Relaxed structures: Fm-3m Cu(100) on P63/mmc Ru2B3(10-11)

12 cells of Cu(100) on 2 of Ru2B3(10-11), with [01-3] along [1-210]; the film is strained by +3.2% and −4.1% in the plane and +1.2% along its normal. The learned potential PET-MAD placed the film on the substrate, for up to three pairs of terminations. DFT then relaxed up to 6 Å on each side of the interface, with the rest of the substrate held and the rest of the film rigid, and the same atoms of each slab alone.

The interface (B60Cu84Ru40), relaxed in r2SCAN+rVV10:
184
Lattice="-5.814 0 0 -1.4535 -13.0063 0 0 0 38.4" pbc="T T F"
B -5.811 -5.185 7.396
B -2.905 -5.185 7.396
B -4.357 -1.74 7.451
B -1.45 -1.74 7.451
B -5.814 -8.128 7.827
B -2.906 -8.128 7.827
Ru -4.36 -3.8 7.777
Ru -1.453 -3.8 7.777
Ru -5.814 -10.235 8.249
Ru -2.907 -10.235 8.249
Ru -4.359 -6.605 8.24
Ru -1.452 -6.605 8.24
B -4.359 -8.736 8.576
B -1.452 -8.736 8.576
Ru -4.357 -0.127 8.655
Ru -1.45 -0.127 8.655
B -4.358 -11.574 9.034
B -1.451 -11.574 9.034
B -4.358 -2.191 9.168
B -1.451 -2.191 9.168
B -4.358 -4.906 9.598
B -1.451 -4.906 9.598
B -5.811 -1.232 9.773
B -2.904 -1.232 9.773
B -4.361 -7.654 10.144
B -1.454 -7.654 10.144
Ru -5.813 -3.384 10.223
Ru -2.906 -3.384 10.223
Ru -4.362 -9.795 10.582
Ru -1.455 -9.795 10.582
Ru -5.813 -6.129 10.725
Ru -2.906 -6.129 10.725
Ru -4.361 -12.542 11.128
Ru -1.454 -12.542 11.128
B -5.814 -8.263 11.125
B -2.908 -8.263 11.125
B -5.814 -1.666 11.558
B -2.907 -1.666 11.558
B -5.815 -11.013 11.662
B -2.908 -11.013 11.662
B -5.812 -4.438 12.096
B -2.905 -4.438 12.096
B -4.361 -0.74 12.217
B -1.454 -0.74 12.217
B -5.814 -7.174 12.627
B -2.907 -7.174 12.627
Ru -4.361 -2.889 12.637
Ru -1.454 -2.889 12.637
Ru -5.814 -9.311 13.049
Ru -2.907 -9.311 13.049
Ru -4.361 -5.644 13.181
Ru -1.454 -5.644 13.181
Ru -5.814 -12.066 13.592
Ru -2.907 -12.066 13.592
B -4.361 -7.782 13.602
B -1.454 -7.782 13.602
B -4.361 -1.203 14.013
B -1.455 -1.202 14.013
B -4.361 -10.526 14.131
B -1.451 -10.527 14.132
B -4.359 -3.94 14.559
B -1.45 -3.939 14.556
B -5.812 -0.282 14.678
B -2.909 -0.284 14.68
B -4.358 -6.688 15.099
B -1.446 -6.689 15.097
Ru -5.817 -2.412 15.1
Ru -2.909 -2.413 15.104
Ru -4.357 -8.821 15.505
Ru -1.447 -8.823 15.501
Ru -5.81 -5.16 15.638
Ru -2.896 -5.159 15.636
Ru -4.358 -11.6 16.012
Ru -1.442 -11.598 16.016
B -5.812 -7.291 16.095
B -2.9 -7.29 16.073
B -5.816 -0.733 16.486
B -2.923 -0.737 16.494
B -5.811 -9.999 16.582
B -2.9 -10.023 16.554
B -2.911 -12.825 17.106
B -5.81 -3.434 17.079
B -2.915 -3.432 17.082
B -5.811 -12.817 17.164
B -5.81 -6.2 17.591
B -2.878 -6.2 17.576
Ru -4.387 -1.893 17.592
Ru -1.47 -1.892 17.611
Ru -5.803 -8.322 18.03
Ru -2.88 -8.339 17.968
Ru -4.343 -4.711 18.032
Ru -1.438 -4.694 18.056
Ru -2.877 -11.125 18.344
Ru -5.744 -11.089 18.361
B -4.332 -6.77 18.486
B -1.465 -6.782 18.543
B -4.292 -9.65 18.938
B -1.439 -0.156 18.861
B -4.409 -0.154 18.952
B -1.432 -9.777 19.107
Cu -0.203 -1.298 19.968
Cu -6.072 -5.967 20.119
Cu -1.694 -3.231 20.139
Cu -3.58 -1.727 20.062
Cu -4.257 -12.383 20.247
Cu -2.938 -5.42 20.198
Cu -5.056 -3.723 20.203
Cu -7.045 -11.87 20.321
Cu -1.663 -8.01 20.286
Cu -4.169 -7.656 20.319
Cu -5.617 -9.642 20.514
Cu -3.069 -10.115 20.594
Cu -3.401 -3.453 22.02
Cu -2.138 -1.326 21.997
Cu -4.518 -0.293 22.029
Cu -4.62 -5.612 22.072
Cu -1.135 -4.607 22.058
Cu -5.741 -2.44 22.139
Cu -2.572 -12.155 22.218
Cu -5.913 -7.736 22.157
Cu -2.399 -6.723 22.199
Cu -4.839 -11.075 22.262
Cu -1.358 -9.947 22.286
Cu -3.676 -8.824 22.387
Cu -4.265 -12.751 23.94
Cu -6.57 -11.648 23.949
Cu -6.448 -6.141 23.949
Cu -2.921 -5.052 23.929
Cu -5.21 -4.026 23.928
Cu -1.702 -2.933 23.906
Cu -3.99 -1.875 23.908
Cu -0.476 -0.796 23.931
Cu -3.073 -10.539 24.016
Cu -5.404 -9.41 24.005
Cu -1.855 -8.309 24.01
Cu -4.177 -7.183 24.007
Cu -2.512 -12.139 25.76
Cu -4.813 -11.055 25.76
Cu -1.3 -9.971 25.76
Cu -3.602 -8.887 25.76
Cu -5.903 -7.803 25.76
Cu -2.391 -6.719 25.76
Cu -4.692 -5.635 25.76
Cu -1.179 -4.552 25.76
Cu -3.481 -3.468 25.76
Cu -5.782 -2.384 25.76
Cu -2.269 -1.3 25.76
Cu -4.571 -0.216 25.76
Cu -4.267 -12.68 27.537
Cu -6.568 -11.596 27.537
Cu -3.055 -10.512 27.537
Cu -5.357 -9.428 27.537
Cu -1.844 -8.344 27.537
Cu -4.146 -7.26 27.537
Cu -6.447 -6.176 27.537
Cu -2.934 -5.093 27.537
Cu -5.236 -4.009 27.537
Cu -1.723 -2.925 27.537
Cu -4.024 -1.841 27.537
Cu -0.512 -0.757 27.537
Cu -2.515 -12.139 29.334
Cu -4.816 -11.056 29.334
Cu -1.304 -9.972 29.334
Cu -3.605 -8.888 29.334
Cu -5.906 -7.804 29.334
Cu -2.394 -6.72 29.334
Cu -4.695 -5.636 29.334
Cu -1.182 -4.553 29.334
Cu -3.484 -3.469 29.334
Cu -5.785 -2.385 29.334
Cu -2.272 -1.301 29.334
Cu -4.574 -0.217 29.334
Cu -4.27 -12.682 31.074
Cu -6.572 -11.598 31.074
Cu -3.059 -10.514 31.074
Cu -5.36 -9.431 31.074
Cu -1.848 -8.347 31.074
Cu -4.149 -7.263 31.074
Cu -6.451 -6.179 31.074
Cu -2.938 -5.095 31.074
Cu -5.239 -4.011 31.074
Cu -1.727 -2.927 31.074
Cu -4.028 -1.843 31.074
Cu -0.515 -0.76 31.074

The strained slab of Fm-3m Cu(100) alone (Cu84), relaxed in r2SCAN+rVV10:
84
Lattice="-5.814 0 0 -1.4535 -13.0063 0 0 0 24" pbc="T T F"
Cu -4.25 -12.677 6.647
Cu -6.551 -11.595 6.647
Cu -3.038 -10.509 6.648
Cu -5.34 -9.426 6.648
Cu -1.827 -8.341 6.649
Cu -4.13 -7.258 6.648
Cu -6.431 -6.173 6.648
Cu -2.919 -5.09 6.648
Cu -5.22 -4.005 6.647
Cu -1.708 -2.922 6.647
Cu -4.009 -1.837 6.647
Cu -0.496 -0.755 6.647
Cu -2.494 -12.135 8.397
Cu -4.794 -11.052 8.397
Cu -1.282 -9.968 8.396
Cu -3.584 -8.883 8.397
Cu -5.886 -7.799 8.397
Cu -2.374 -6.715 8.397
Cu -4.675 -5.631 8.396
Cu -1.163 -4.547 8.396
Cu -3.464 -3.463 8.396
Cu -5.765 -2.379 8.397
Cu -2.252 -1.296 8.397
Cu -4.553 -0.212 8.398
Cu -4.25 -12.677 10.201
Cu -6.551 -11.592 10.2
Cu -3.039 -10.509 10.2
Cu -5.34 -9.424 10.2
Cu -1.828 -8.341 10.2
Cu -4.129 -7.257 10.2
Cu -6.431 -6.173 10.2
Cu -2.918 -5.089 10.2
Cu -5.22 -4.006 10.2
Cu -1.706 -2.921 10.2
Cu -4.008 -1.838 10.201
Cu -0.495 -0.754 10.201
Cu -2.493 -12.134 12.001
Cu -4.795 -11.05 12.001
Cu -1.282 -9.966 12.001
Cu -3.583 -8.883 12.001
Cu -5.885 -7.799 12.001
Cu -2.372 -6.715 12.001
Cu -4.673 -5.631 12.001
Cu -1.161 -4.547 12.001
Cu -3.462 -3.463 12.001
Cu -5.763 -2.38 12.001
Cu -2.251 -1.296 12.001
Cu -4.552 -0.212 12.001
Cu -4.248 -12.675 13.778
Cu -6.55 -11.591 13.778
Cu -3.037 -10.507 13.778
Cu -5.338 -9.424 13.778
Cu -1.826 -8.34 13.778
Cu -4.127 -7.256 13.778
Cu -6.428 -6.172 13.778
Cu -2.916 -5.088 13.778
Cu -5.217 -4.004 13.778
Cu -1.705 -2.921 13.778
Cu -4.006 -1.837 13.778
Cu -0.493 -0.753 13.778
Cu -2.496 -12.135 15.575
Cu -4.798 -11.051 15.575
Cu -1.285 -9.967 15.575
Cu -3.586 -8.883 15.575
Cu -5.888 -7.8 15.575
Cu -2.375 -6.716 15.575
Cu -4.676 -5.632 15.575
Cu -1.164 -4.548 15.575
Cu -3.465 -3.464 15.575
Cu -5.767 -2.38 15.575
Cu -2.254 -1.296 15.575
Cu -4.555 -0.213 15.575
Cu -4.252 -12.678 17.315
Cu -6.553 -11.594 17.315
Cu -3.04 -10.51 17.315
Cu -5.342 -9.426 17.315
Cu -1.829 -8.342 17.315
Cu -4.131 -7.258 17.315
Cu -6.432 -6.175 17.315
Cu -2.919 -5.091 17.315
Cu -5.221 -4.007 17.315
Cu -1.708 -2.923 17.315
Cu -4.01 -1.839 17.315
Cu -0.497 -0.755 17.315

The interface (B60Cu84Ru40), relaxed in r2SCAN+rVV10:
184
Lattice="-5.814 0 0 -1.4535 -13.0063 0 0 0 38.4" pbc="T T F"
Ru -4.36 -10.672 7.134
Ru -1.453 -10.672 7.134
B -5.806 -9.245 7.625
B -2.899 -9.245 7.625
Ru -5.814 -0.514 7.752
Ru -2.907 -0.514 7.752
B -5.811 -11.94 8.008
B -2.904 -11.94 8.008
B -5.813 -2.596 8.093
B -2.906 -2.596 8.093
B -4.359 -1.764 8.61
B -1.452 -1.764 8.61
B -5.811 -5.413 8.709
B -2.904 -5.413 8.709
B -5.815 -8.138 8.874
B -2.908 -8.138 8.874
Ru -4.359 -3.868 9.069
Ru -1.452 -3.868 9.069
Ru -5.814 -10.298 9.539
Ru -2.907 -10.298 9.539
Ru -4.359 -6.603 9.621
Ru -1.452 -6.603 9.621
B -4.362 -8.715 9.976
B -1.455 -8.715 9.976
Ru -4.362 -0.036 10.057
Ru -1.455 -0.036 10.057
B -4.36 -2.18 10.45
B -1.453 -2.18 10.45
B -4.362 -11.5 10.596
B -1.455 -11.5 10.596
B -4.359 -4.915 11.016
B -1.452 -4.915 11.016
B -5.814 -1.253 11.126
B -2.907 -1.253 11.126
B -4.361 -7.668 11.51
B -1.454 -7.668 11.51
Ru -5.814 -3.383 11.564
Ru -2.907 -3.383 11.564
Ru -4.361 -9.793 11.952
Ru -1.454 -9.793 11.952
Ru -5.813 -6.132 12.104
Ru -2.906 -6.132 12.104
Ru -4.361 -12.553 12.496
Ru -1.454 -12.553 12.496
B -5.814 -8.269 12.507
B -2.907 -8.269 12.507
B -5.814 -1.685 12.918
B -2.907 -1.685 12.918
B -5.814 -11.014 13.048
B -2.907 -11.014 13.048
B -5.814 -4.429 13.46
B -2.907 -4.429 13.46
B -4.361 -0.752 13.59
B -1.454 -0.752 13.59
B -5.811 -7.203 14.008
B -2.906 -7.204 14.006
Ru -4.359 -2.89 14.002
Ru -1.454 -2.891 13.998
Ru -5.816 -9.325 14.426
Ru -2.91 -9.325 14.424
Ru -4.354 -5.676 14.538
Ru -1.45 -5.675 14.535
Ru -5.817 -12.047 14.975
Ru -2.912 -12.046 14.971
B -4.36 -7.817 15.005
B -1.456 -7.813 14.998
B -4.36 -1.165 15.37
B -1.457 -1.164 15.364
B -4.366 -10.529 15.576
B -1.462 -10.53 15.558
B -4.344 -3.947 15.885
B -1.452 -3.949 15.88
B -5.822 -0.233 16.063
B -2.908 -0.226 16.075
Ru -5.82 -2.394 16.398
Ru -2.9 -2.393 16.402
B -4.342 -6.768 16.488
B -1.454 -6.762 16.487
Ru -5.798 -5.195 16.904
Ru -2.893 -5.197 16.914
Ru -4.372 -8.869 16.96
Ru -1.472 -8.861 16.951
Ru -4.377 -11.557 17.546
Ru -1.485 -11.57 17.506
B -5.811 -7.333 17.51
B -2.911 -7.334 17.586
B -5.841 -0.696 17.841
B -2.9 -0.688 17.848
B -5.897 -9.955 18.158
B -2.909 -9.924 18.207
B -5.805 -3.493 18.288
B -2.894 -3.511 18.302
B -5.831 -12.853 18.505
B -2.92 -12.839 18.582
Ru -4.363 -1.941 18.715
B -5.768 -6.277 18.827
Ru -1.469 -1.97 18.76
B -2.819 -6.273 18.908
Ru -1.4 -4.754 19.236
Ru -4.331 -4.723 19.226
Cu -4.484 -9.559 19.622
Cu -1.501 -9.183 19.727
Cu -6.053 -11.359 19.928
Cu -2.846 -11.275 20.027
Cu -4.298 -7.261 20.079
Cu -0.13 -0.422 20.334
Cu -2.908 -0.265 20.417
Cu -0.823 -6.765 20.658
Cu -2.058 -3.135 20.974
Cu -2.978 -5.526 21.084
Cu -4.337 -2.257 21.077
Cu -5.586 -4.353 21.213
Cu -3.365 -9.276 21.822
Cu -5.743 -8.615 21.913
Cu -4.784 -11.241 22.052
Cu -1.338 -10.567 22.087
Cu -2.726 -12.531 22.313
Cu -4.851 -6.282 22.438
Cu -4.699 -0.276 22.389
Cu -2.327 -7.27 22.483
Cu -0.302 -2.541 22.597
Cu -2.549 -1.536 22.597
Cu -1.391 -4.974 22.698
Cu -3.692 -3.877 22.677
Cu -3.229 -10.808 24.066
Cu -5.485 -9.88 24.092
Cu -1.87 -8.865 24.13
Cu -4.195 -7.858 24.096
Cu -4.489 -12.885 24.212
Cu -6.807 -11.884 24.206
Cu -6.515 -6.688 24.227
Cu -5.43 -4.403 24.242
Cu -4.278 -2.11 24.224
Cu -3.144 -5.597 24.257
Cu -1.944 -3.262 24.294
Cu -0.74 -1.001 24.274
Cu -2.692 -12.512 26.02
Cu -4.993 -11.428 26.02
Cu -1.48 -10.345 26.02
Cu -3.782 -9.261 26.02
Cu -6.083 -8.177 26.02
Cu -2.571 -7.093 26.02
Cu -4.872 -6.009 26.02
Cu -1.359 -4.925 26.02
Cu -3.661 -3.841 26.02
Cu -5.962 -2.757 26.02
Cu -2.449 -1.674 26.02
Cu -4.751 -0.59 26.02
Cu -6.748 -11.969 27.796
Cu -3.236 -10.886 27.796
Cu -5.537 -9.802 27.796
Cu -2.024 -8.718 27.796
Cu -4.326 -7.634 27.796
Cu -0.813 -6.55 27.796
Cu -3.114 -5.466 27.796
Cu -5.416 -4.382 27.796
Cu -1.903 -3.299 27.796
Cu -4.205 -2.215 27.796
Cu -0.692 -1.131 27.796
Cu -2.993 -0.047 27.796
Cu -2.695 -12.513 29.593
Cu -4.996 -11.429 29.593
Cu -1.484 -10.345 29.593
Cu -3.785 -9.262 29.593
Cu -6.086 -8.178 29.593
Cu -2.574 -7.094 29.593
Cu -4.875 -6.01 29.593
Cu -1.362 -4.926 29.593
Cu -3.664 -3.842 29.593
Cu -5.965 -2.758 29.593
Cu -2.453 -1.675 29.593
Cu -4.754 -0.591 29.593
Cu -6.752 -11.972 31.333
Cu -3.239 -10.888 31.333
Cu -5.54 -9.804 31.333
Cu -2.028 -8.72 31.333
Cu -4.329 -7.636 31.333
Cu -0.817 -6.553 31.333
Cu -3.118 -5.469 31.333
Cu -5.419 -4.385 31.333
Cu -1.907 -3.301 31.333
Cu -4.208 -2.217 31.333
Cu -0.695 -1.133 31.333
Cu -2.997 -0.049 31.333
